Relaxed structures: InSb/AlSb on InAs0.375Sb0.625(001)

Each layer is strained to the substrate's lattice, and an alloy is one quasirandom cell.

Bulk AlSb, strained in its (001) plane (AlSb), relaxed in r2SCAN+rVV10:
{"group": "I-4m2", "cell": {"a": 4.499, "c": 5.964}, "sites": [["Al", "2a", 0, 0, 0], ["Sb", "2d", 0, 0.5, 0.75]]}

A superlattice of the two layers (6 Al, 6 In and 12 Sb atoms), relaxed in r2SCAN:
24
Lattice="4.4986 0 0 0 4.4986 0 0 0 38.0093" pbc="T T T"
In 0 0 0.881
Sb 2.249 0 2.555
In 2.249 2.249 4.23
Sb 0 2.249 5.907
In 0 0 7.583
Sb 2.249 0 9.26
In 2.249 2.249 10.938
Sb 0 2.249 12.616
In 0 0 14.295
Sb 2.249 0 15.974
In 2.249 2.249 17.651
Sb 0 2.249 19.343
Al 0 0 20.816
Sb 2.249 0 22.311
Al 2.249 2.249 23.804
Sb 0 2.249 25.296
Al 0 0 26.788
Sb 2.249 0 28.279
Al 2.249 2.249 29.77
Sb 0 2.249 31.26
Al 0 0 32.75
Sb 2.249 0 34.24
Al 2.249 2.249 35.731
Sb 0 2.249 37.201
